Relaxed point defects in MgV2O6 (Pbcn)

Each is one defect in a periodic cell, named by the atoms that it adds and removes. Nearby atoms may have rearranged, and its site needn't be the most stable one. Unless it was free, the lattice is the bulk crystal's, which may come from another functional.

One interstitial Cu atom (CuMg8O48V16, net moment 1 μB), relaxed in r2SCAN with the lattice free:
73
Lattice="0.4285 5.6041 4.8918 -0.2381 -5.6255 4.9146 12.8676 -16.0266 0.3193" pbc="T T T"
O 5.082 -6.194 0.235
O 9.648 -10.947 1.198
Mg 6.358 -7.538 1.165
V 4.383 -4.574 1.244
V 2.197 -1.629 1.289
Mg 0.211 1.221 1.329
V 11.13 -12.047 1.83
O 7.587 -9.078 1.95
O 3.218 -3.485 1.978
O 11.913 -16.395 2.406
O 11.8 -13.515 2.596
O 5.221 -5.034 2.686
O 1.332 -2.012 2.752
O 5.301 -7.707 2.96
O 0.969 -4.667 3.016
O 1.326 0.928 3.041
O 9.967 -9.227 3.289
O 9.791 -12.401 3.366
O 9.711 -15.085 3.491
V 8.03 -12.22 3.504
Mg 6.334 -9.388 3.583
V 4.298 -6.589 3.697
Mg 6.603 -3.785 3.715
V 2.106 -3.666 3.728
Mg 0.091 -0.67 3.808
V 10.751 -14.059 4.128
O 7.683 -10.717 4.226
O 8.009 -5.1 4.276
O 7.182 -13.4 4.359
O 3.052 -7.537 4.447
O 3.29 -4.727 4.427
O 3.626 0.866 4.42
O 3.334 -1.918 4.455
O 7.648 -7.898 4.595
O 11.975 -14.999 4.87
V 8.803 -6.63 4.951
O 11.588 -17.882 5.133
O 11.957 -12.199 5.079
O 5.202 -6.192 5.143
Cu 8.885 -9.452 5.192
O 1.302 -3.166 5.203
O 1.66 2.464 5.191
O 5.252 -9.207 5.382
O 5.578 -3.54 5.441
O 0.986 -6.107 5.481
O 1.265 -0.482 5.513
O 10.121 -7.953 5.628
O 9.768 -13.689 5.733
Mg 6.32 -7.656 6.136
O 9.849 -10.908 6.196
V 4.488 -4.58 6.169
V 2.273 -1.625 6.188
Mg 0.256 1.32 6.197
V 11.301 -11.901 6.587
V 9.009 -14.928 6.681
O 7.469 -11.986 6.842
O 7.841 -6.547 6.806
O 3.255 -6.307 6.913
O 3.314 -3.513 6.903
O 3.578 -0.699 6.893
O 7.636 -9.395 6.994
O 11.872 -16.484 7.342
O 11.85 -13.401 7.467
V 8.449 -10.859 7.462
O 5.349 -5.061 7.591
O 1.427 -2.041 7.659
O 5.31 -7.758 7.878
O 9.718 -12.154 8.442
V 4.346 -6.602 8.615
V 2.212 -3.677 8.632
Mg 0.242 -0.69 8.681
V 11.096 -13.771 9.168
O 12.098 -14.97 9.748
